Relaxed structures: Fm-3m Pt(111) on Pm-3m Ti3AlC(100)

15 cells of Pt(111) on 6 of Ti3AlC(100), with [10-1] along [010]; the film is strained by +3.6% and −0.3% in the plane and −2.0% along its normal. The learned potential PET-MAD placed the film on the substrate, for up to three pairs of terminations. DFT then relaxed up to 6 Å on each side of the interface, with the rest of the substrate held and the rest of the film rigid, and the same atoms of each slab alone.

The interface (Al18C18Pt90Ti54), relaxed in r2SCAN+rVV10:
180
Lattice="-8.326 0 0 -4.163 -12.4889 0 0 0 38.4" pbc="T T F"
C -10.408 -10.409 7.411
C -6.245 -10.409 7.411
C -6.245 -6.245 7.411
C -2.082 -6.245 7.411
C -6.245 -2.083 7.411
C -2.082 -2.083 7.411
Ti -8.326 -10.408 7.699
Ti -4.163 -10.408 7.699
Ti -10.409 -8.328 7.698
Ti -6.246 -8.328 7.698
Ti -8.326 -6.245 7.699
Ti -4.163 -6.245 7.699
Ti -6.246 -4.165 7.698
Ti -2.083 -4.165 7.698
Ti -8.326 -2.082 7.699
Ti -4.163 -2.082 7.699
Ti -6.246 -0.002 7.698
Ti -2.083 -0.002 7.698
Ti -10.409 -10.408 9.628
Ti -6.246 -10.408 9.628
Al -8.327 -8.325 9.598
Al -4.164 -8.325 9.598
Ti -6.246 -6.245 9.628
Ti -2.083 -6.245 9.628
Al -8.327 -4.162 9.598
Al -4.164 -4.162 9.598
Ti -6.246 -2.082 9.628
Ti -2.083 -2.082 9.628
Al -4.164 0.001 9.598
Al -0.001 0.001 9.598
C -10.411 -10.409 11.684
Ti -8.33 -10.411 11.694
C -6.248 -10.409 11.684
Ti -4.167 -10.411 11.694
Ti -10.406 -8.327 11.695
Ti -6.243 -8.327 11.695
Ti -8.33 -6.248 11.694
C -6.248 -6.246 11.684
Ti -4.167 -6.248 11.694
C -2.085 -6.246 11.684
Ti -6.243 -4.164 11.695
Ti -2.08 -4.164 11.695
Ti -8.33 -2.085 11.694
C -6.248 -2.083 11.684
Ti -4.167 -2.085 11.694
C -2.085 -2.083 11.684
Ti -6.243 -0.001 11.695
Ti -2.08 -0.001 11.695
Al -4.172 -8.338 13.748
Ti -10.398 -6.272 13.73
Al -8.321 -4.163 13.726
Al -4.171 -4.165 13.728
Ti -2.085 -2.053 13.745
Al -8.331 -12.482 13.782
Al -4.164 -12.48 13.769
Ti -10.385 -10.413 13.778
Ti -6.274 -10.405 13.804
Al -8.326 -8.347 13.756
Ti -6.262 -6.275 13.753
Ti -6.246 -2.069 13.796
Ti -2.071 -4.164 15.734
Ti -4.178 -10.355 15.819
Ti -10.412 -8.336 15.831
Ti -8.333 -6.255 15.805
C -6.252 -6.249 15.848
Ti -4.168 -6.239 15.783
C -2.086 -6.248 15.773
Ti -6.256 -4.175 15.767
Ti -8.322 -2.131 15.809
Ti -4.165 -2.132 15.805
C -2.081 -2.067 15.793
Ti -6.22 -12.465 15.888
C -10.413 -10.428 15.869
Ti -8.335 -10.387 15.936
Ti -6.265 -8.307 15.872
Ti -6.284 -0.034 15.886
C -6.256 -10.392 15.958
C -6.245 -2.1 15.958
Al -8.481 -4.216 17.746
Al -3.997 -4.215 17.709
Al -4.163 -0.083 17.732
Al -4.11 -8.176 17.779
Al -0.011 -0.024 17.775
Al -8.407 -8.259 17.86
Ti -10.415 -6.273 17.873
Ti -2.055 -2.083 17.863
Ti -10.575 -10.49 17.973
Ti -6.261 -5.963 17.964
Ti -6.126 -10.147 18.148
Ti -6.234 -2.526 18.109
Pt -6.252 -12.411 19.29
Pt -6.165 -0.352 19.331
Pt -8.531 -10.851 19.441
Pt -3.943 -1.867 19.496
Pt -8.488 -1.843 19.526
Pt -2.042 -4.003 19.613
Pt -10.338 -8.705 19.703
Pt -8.865 -6.386 19.828
Pt -3.924 -11.159 19.862
Pt -4.9 -4.166 19.941
Pt -4.806 -8.755 20.013
Pt -7.384 -8.682 20.03
Pt -3.412 -6.395 19.967
Pt -7.468 -4.147 19.96
Pt -6.107 -6.454 20.353
Pt -4.853 -0.447 21.831
Pt -10.377 -10.502 21.919
Pt -7.615 -0.464 21.929
Pt -2.065 -0.483 21.903
Pt -7.605 -10.582 22.037
Pt -8.983 -2.921 22.029
Pt -3.415 -2.894 22.015
Pt -6.197 -2.869 22.068
Pt -4.881 -10.543 22.22
Pt -8.979 -8.011 22.177
Pt -3.361 -8.011 22.218
Pt -1.987 -5.426 22.154
Pt -7.588 -5.462 22.321
Pt -4.721 -5.405 22.338
Pt -6.181 -8.131 22.388
Pt -10.354 -12.138 24.249
Pt -7.602 -12.174 24.279
Pt -4.806 -12.191 24.339
Pt -8.989 -9.689 24.317
Pt -7.577 -2.081 24.304
Pt -4.795 -2.067 24.296
Pt -2.026 -2.083 24.299
Pt -6.223 -9.751 24.435
Pt -3.39 -9.677 24.352
Pt -10.334 -7.093 24.391
Pt -7.592 -7.147 24.425
Pt -4.77 -7.136 24.419
Pt -8.966 -4.542 24.377
Pt -6.174 -4.542 24.414
Pt -3.367 -4.523 24.386
Pt -11.728 -11.243 26.562
Pt -8.953 -11.243 26.562
Pt -6.177 -11.243 26.562
Pt -10.34 -8.745 26.562
Pt -7.565 -8.745 26.562
Pt -4.79 -8.745 26.562
Pt -8.953 -6.248 26.562
Pt -6.177 -6.248 26.562
Pt -3.402 -6.248 26.562
Pt -7.565 -3.75 26.562
Pt -4.79 -3.75 26.562
Pt -2.014 -3.75 26.562
Pt -6.177 -1.252 26.562
Pt -3.402 -1.252 26.562
Pt -0.627 -1.252 26.562
Pt -10.338 -10.391 28.76
Pt -7.562 -10.391 28.76
Pt -4.787 -10.391 28.76
Pt -8.95 -7.894 28.76
Pt -6.175 -7.894 28.76
Pt -3.399 -7.894 28.76
Pt -7.562 -5.396 28.76
Pt -4.787 -5.396 28.76
Pt -2.011 -5.396 28.76
Pt -8.95 -2.898 28.76
Pt -6.175 -2.898 28.76
Pt -3.399 -2.898 28.76
Pt -7.562 -0.4 28.76
Pt -4.787 -0.4 28.76
Pt -2.011 -0.4 28.76
Pt -10.334 -12.039 31
Pt -7.559 -12.039 31
Pt -4.783 -12.039 31
Pt -8.946 -9.541 31
Pt -6.171 -9.541 31
Pt -3.396 -9.541 31
Pt -10.334 -7.044 31
Pt -7.559 -7.044 31
Pt -4.783 -7.044 31
Pt -8.946 -4.546 31
Pt -6.171 -4.546 31
Pt -3.396 -4.546 31
Pt -7.559 -2.048 31
Pt -4.783 -2.048 31
Pt -2.008 -2.048 31

The strained slab of Fm-3m Pt(111) alone (Pt90), relaxed in r2SCAN+rVV10:
90
Lattice="-8.326 0 0 -4.163 -12.4889 0 0 0 25.6" pbc="T T F"
Pt -11.76 -11.4 7.281
Pt -8.984 -11.401 7.282
Pt -6.209 -11.399 7.282
Pt -10.373 -8.902 7.281
Pt -7.598 -8.903 7.282
Pt -4.822 -8.902 7.281
Pt -8.984 -6.405 7.281
Pt -6.209 -6.403 7.281
Pt -3.434 -6.406 7.281
Pt -7.596 -3.907 7.281
Pt -4.821 -3.908 7.281
Pt -2.046 -3.908 7.282
Pt -6.209 -1.409 7.281
Pt -3.433 -1.411 7.282
Pt -0.658 -1.409 7.282
Pt -10.363 -10.527 9.524
Pt -7.588 -10.527 9.524
Pt -4.813 -10.527 9.524
Pt -8.976 -8.03 9.524
Pt -6.201 -8.029 9.523
Pt -3.426 -8.03 9.525
Pt -7.588 -5.532 9.524
Pt -4.813 -5.532 9.524
Pt -2.038 -5.532 9.524
Pt -8.975 -3.034 9.524
Pt -6.2 -3.034 9.524
Pt -3.425 -3.035 9.524
Pt -7.588 -0.536 9.524
Pt -4.812 -0.536 9.524
Pt -2.037 -0.536 9.523
Pt -10.354 -12.156 11.711
Pt -7.578 -12.156 11.711
Pt -4.803 -12.156 11.711
Pt -8.966 -9.658 11.711
Pt -6.191 -9.658 11.711
Pt -3.415 -9.659 11.711
Pt -10.354 -7.16 11.711
Pt -7.579 -7.16 11.711
Pt -4.804 -7.16 11.711
Pt -8.967 -4.662 11.711
Pt -6.191 -4.662 11.711
Pt -3.416 -4.663 11.711
Pt -7.579 -2.165 11.711
Pt -4.803 -2.165 11.711
Pt -2.028 -2.164 11.711
Pt -11.736 -11.287 13.9
Pt -8.961 -11.287 13.9
Pt -6.186 -11.287 13.9
Pt -10.348 -8.789 13.9
Pt -7.573 -8.789 13.9
Pt -4.798 -8.789 13.9
Pt -8.961 -6.291 13.9
Pt -6.186 -6.291 13.9
Pt -3.41 -6.291 13.9
Pt -7.573 -3.794 13.9
Pt -4.798 -3.794 13.9
Pt -2.022 -3.794 13.9
Pt -6.186 -1.296 13.9
Pt -3.41 -1.296 13.9
Pt -0.635 -1.296 13.9
Pt -10.346 -10.435 16.099
Pt -7.57 -10.435 16.099
Pt -4.795 -10.435 16.099
Pt -8.958 -7.937 16.099
Pt -6.183 -7.937 16.099
Pt -3.407 -7.937 16.099
Pt -7.57 -5.44 16.099
Pt -4.795 -5.44 16.099
Pt -2.02 -5.44 16.099
Pt -8.958 -2.942 16.099
Pt -6.183 -2.942 16.099
Pt -3.407 -2.942 16.099
Pt -7.57 -0.444 16.099
Pt -4.795 -0.444 16.099
Pt -2.02 -0.444 16.099
Pt -10.342 -12.083 18.339
Pt -7.567 -12.083 18.339
Pt -4.791 -12.083 18.339
Pt -8.954 -9.585 18.339
Pt -6.179 -9.585 18.339
Pt -3.404 -9.585 18.339
Pt -10.342 -7.088 18.339
Pt -7.567 -7.088 18.339
Pt -4.791 -7.088 18.339
Pt -8.954 -4.59 18.339
Pt -6.179 -4.59 18.339
Pt -3.404 -4.59 18.339
Pt -7.567 -2.092 18.339
Pt -4.791 -2.092 18.339
Pt -2.016 -2.092 18.339

The interface (Al18C18Pt90Ti54), relaxed in r2SCAN+rVV10:
180
Lattice="-8.326 0 0 -4.163 -12.4889 0 0 0 38.4" pbc="T T F"
Ti -10.408 -10.406 7.387
Ti -6.245 -10.406 7.387
Ti -6.245 -6.243 7.387
Ti -2.082 -6.243 7.387
Ti -6.245 -2.08 7.387
Ti -2.082 -2.08 7.387
Al -12.486 -12.486 7.47
Al -8.323 -12.486 7.47
Al -8.323 -8.323 7.47
Al -4.16 -8.323 7.47
Al -8.323 -4.16 7.47
Al -4.16 -4.16 7.47
C -10.407 -10.408 9.401
Ti -8.326 -10.408 9.41
C -6.244 -10.408 9.401
Ti -4.163 -10.408 9.41
Ti -10.404 -8.327 9.411
Ti -6.241 -8.327 9.411
Ti -8.326 -6.245 9.41
C -6.244 -6.245 9.401
Ti -4.163 -6.245 9.41
C -2.081 -6.245 9.401
Ti -6.241 -4.164 9.411
Ti -2.078 -4.164 9.411
Ti -8.326 -2.082 9.41
C -6.244 -2.082 9.401
Ti -4.163 -2.082 9.41
C -2.081 -2.082 9.401
Ti -6.241 -0.001 9.411
Ti -2.078 -0.001 9.411
Al -8.325 -12.486 11.484
Al -4.162 -12.486 11.484
Ti -10.404 -10.407 11.476
Ti -6.241 -10.407 11.476
Al -8.325 -8.323 11.484
Al -4.162 -8.323 11.484
Ti -10.404 -6.244 11.476
Ti -6.241 -6.244 11.476
Al -8.325 -4.16 11.484
Al -4.162 -4.16 11.484
Ti -6.241 -2.081 11.476
Ti -2.079 -2.081 11.476
Ti -4.161 -10.426 13.515
Ti -10.458 -8.325 13.54
Ti -6.19 -8.326 13.539
Ti -8.324 -6.277 13.55
Ti -4.161 -6.233 13.518
Ti -8.324 -2.059 13.522
Ti -4.161 -2.084 13.54
Ti -6.249 0.001 13.545
Ti -2.072 0 13.546
C -10.4 -10.408 13.565
Ti -8.325 -10.383 13.596
C -6.249 -10.408 13.565
C -10.402 -6.244 13.562
C -6.247 -6.244 13.565
Ti -6.257 -4.163 13.561
Ti -2.065 -4.163 13.562
C -6.24 -2.081 13.565
C -2.082 -2.081 13.563
Ti -10.499 -10.401 15.631
Ti -6.149 -10.406 15.632
Al -8.324 -8.301 15.589
Ti -6.169 -6.266 15.638
Ti -2.152 -6.264 15.634
Al -8.324 -4.179 15.594
Al -4.162 -4.157 15.61
Ti -6.282 -2.068 15.635
Ti -2.039 -2.069 15.634
Al -4.16 -0.01 15.587
Al -4.161 -8.322 15.651
Al -8.323 -0.013 15.666
Ti -8.322 -10.366 17.537
C -10.43 -10.414 17.68
C -6.215 -10.412 17.682
C -6.219 -6.237 17.674
C -2.106 -6.238 17.669
Ti -6.253 -4.146 17.707
Ti -2.068 -4.147 17.704
C -6.269 -2.072 17.678
C -2.051 -2.071 17.675
Ti -10.233 -8.327 17.831
Ti -6.412 -8.328 17.831
Ti -8.325 -6.14 17.779
Ti -4.16 -2.227 17.783
Ti -5.959 -0.006 17.812
Ti -2.361 -0.005 17.811
Ti -4.16 -10.593 18.046
Ti -8.323 -1.784 18.137
Ti -4.159 -6.445 18.187
Pt -8.326 -3.957 19.414
Pt -4.158 -4.363 19.497
Pt -9.746 -10.387 19.694
Pt -6.904 -10.386 19.696
Pt -8.326 -7.995 19.678
Pt -10.148 -5.853 19.707
Pt -6.5 -5.844 19.71
Pt -6.005 -2.478 19.727
Pt -2.313 -2.473 19.723
Pt -4.162 -0.312 19.74
Pt -7.058 -0.164 20.031
Pt -1.262 -0.16 20.032
Pt -5.437 -8.13 20.084
Pt -2.897 -8.135 20.078
Pt -4.16 -10.411 20.452
Pt -8.316 -9.541 22.043
Pt -8.32 -4.545 22.015
Pt -5.546 -4.475 21.955
Pt -2.767 -4.477 21.956
Pt -4.153 -2.021 21.961
Pt -9.694 -6.993 22.145
Pt -9.681 -12.021 22.184
Pt -6.958 -12.02 22.184
Pt -6.945 -7 22.152
Pt -4.158 -6.872 22.214
Pt -6.964 -2.092 22.166
Pt -1.35 -2.088 22.162
Pt -4.153 -12.129 22.448
Pt -11 -9.501 22.393
Pt -5.629 -9.505 22.4
Pt -4.156 -3.669 24.303
Pt -8.318 -11.146 24.398
Pt -9.659 -8.605 24.444
Pt -8.316 -6.126 24.377
Pt -5.554 -6.109 24.398
Pt -2.756 -6.105 24.398
Pt -6.92 -3.716 24.367
Pt -1.389 -3.71 24.368
Pt -5.524 -1.218 24.376
Pt -2.789 -1.219 24.376
Pt -11.058 -11.187 24.492
Pt -5.578 -11.19 24.494
Pt -6.971 -8.608 24.452
Pt -4.15 -8.602 24.455
Pt -8.317 -1.296 24.47
Pt -9.704 -10.286 26.622
Pt -6.928 -10.286 26.622
Pt -4.153 -10.286 26.622
Pt -8.316 -7.789 26.622
Pt -5.541 -7.789 26.622
Pt -2.765 -7.789 26.622
Pt -9.704 -5.291 26.622
Pt -6.928 -5.291 26.622
Pt -4.153 -5.291 26.622
Pt -8.316 -2.793 26.622
Pt -5.541 -2.793 26.622
Pt -2.765 -2.793 26.622
Pt -6.928 -0.295 26.622
Pt -4.153 -0.295 26.622
Pt -1.378 -0.295 26.622
Pt -9.701 -11.932 28.821
Pt -6.925 -11.932 28.821
Pt -4.15 -11.932 28.821
Pt -11.088 -9.435 28.821
Pt -8.313 -9.435 28.821
Pt -5.538 -9.435 28.821
Pt -9.701 -6.937 28.821
Pt -6.925 -6.937 28.821
Pt -4.15 -6.937 28.821
Pt -8.313 -4.439 28.821
Pt -5.538 -4.439 28.821
Pt -2.762 -4.439 28.821
Pt -6.925 -1.941 28.821
Pt -4.15 -1.941 28.821
Pt -1.375 -1.941 28.821
Pt -11.085 -11.082 31.061
Pt -8.309 -11.082 31.061
Pt -5.534 -11.082 31.061
Pt -9.697 -8.585 31.061
Pt -6.922 -8.585 31.061
Pt -4.146 -8.585 31.061
Pt -8.309 -6.087 31.061
Pt -5.534 -6.087 31.061
Pt -2.759 -6.087 31.061
Pt -6.922 -3.589 31.061
Pt -4.146 -3.589 31.061
Pt -1.371 -3.589 31.061
Pt -8.309 -1.091 31.061
Pt -5.534 -1.091 31.061
Pt -2.759 -1.091 31.061
